Relaxed crystal structures

VCoP2 (P63/mmc), relaxed in r2SCAN:
{"group": "P6_3/mmc", "cell": {"a": 3.269, "c": 10.876}, "sites": [["Co", "2a", 0, 0, 0], ["V", "2b", 0, 0, 0.25], ["P", "4f", "1/3", "2/3", 0.1125]]}

Tc2FeP4 (C2/m), relaxed in r2SCAN:
{"group": "I2/m", "cell": {"a": 5.897, "b": 3.026, "c": 10.684, "beta": 95.19}, "sites": [["Fe", "2a", 0, 0, 0], ["Tc", "4i", 0.9471, 0, 0.2633], ["P", "4i", 0.3311, 0, 0.3608], ["P", "4i", 0.3492, 0, 0.9197]]}

Tc2FeP4 (C2/m), relaxed in PBEsol:
{"group": "I2/m", "cell": {"a": 5.884, "b": 2.964, "c": 10.635, "beta": 95.11}, "sites": [["Fe", "2a", 0, 0, 0], ["Tc", "4i", 0.9467, 0, 0.2631], ["P", "4i", 0.3285, 0, 0.3599], ["P", "4i", 0.3478, 0, 0.9214]]}

MoTcCoP4 (Cm), relaxed in r2SCAN:
{"group": "Im", "cell": {"a": 5.818, "b": 3.153, "c": 10.603, "beta": 94.12}, "sites": [["Co", "2a", 0, 0, 0], ["Tc", "2a", 0.9505, 0, 0.2595], ["Mo", "2a", 0.0495, 0, 0.7395], ["P", "2a", 0.3332, 0, 0.367], ["P", "2a", 0.6637, 0, 0.6293], ["P", "2a", 0.3593, 0, 0.9166], ["P", "2a", 0.6436, 0, 0.0794]]}

Mo2CoP3 (P63/mmc), relaxed in r2SCAN:
{"group": "P6_3/mmc", "cell": {"a": 3.274, "c": 17.474}, "sites": [["Co", "2a", 0, 0, 0], ["Mo", "4e", 0, 0, 0.1589], ["P", "4f", "1/3", "2/3", 0.0695], ["P", "2c", "1/3", "2/3", 0.25]]}

MoCrCoP3 (P63mc), relaxed in r2SCAN:
{"group": "P6_3mc", "cell": {"a": 3.23, "c": 17.008}, "sites": [["Co", "2a", 0, 0, 0], ["Cr", "2a", 0, 0, 0.1565], ["Mo", "2a", 0, 0, 0.3353], ["P", "2b", "1/3", "2/3", 0.0754], ["P", "2b", "1/3", "2/3", 0.2393], ["P", "2b", "1/3", "2/3", 0.4276]]}

Cr2CoP3 (P63/mmc), relaxed in r2SCAN:
{"group": "P6_3/mmc", "cell": {"a": 3.177, "c": 16.582}, "sites": [["Co", "2a", 0, 0, 0], ["Cr", "4e", 0, 0, 0.1622], ["P", "4f", "1/3", "2/3", 0.0779], ["P", "2c", "1/3", "2/3", 0.25]]}

Tc2FeP4 (Cm), relaxed in r2SCAN:
{"group": "Im", "cell": {"a": 5.918, "b": 3.014, "c": 10.829, "beta": 96.17}, "sites": [["Tc", "2a", 0, 0, 0], ["Tc", "2a", 0.9419, 0, 0.2634], ["Fe", "2a", 0.0483, 0, 0.7383], ["P", "2a", 0.3352, 0, 0.3461], ["P", "2a", 0.6788, 0, 0.6529], ["P", "2a", 0.3501, 0, 0.9158], ["P", "2a", 0.64, 0, 0.0945]]}

Tc2RuP4 (C2/m), relaxed in r2SCAN:
{"group": "I2/m", "cell": {"a": 6.027, "b": 2.995, "c": 11.021, "beta": 95.87}, "sites": [["Ru", "2a", 0, 0, 0], ["Tc", "4i", 0.9477, 0, 0.2646], ["P", "4i", 0.3282, 0, 0.3483], ["P", "4i", 0.3571, 0, 0.9175]]}
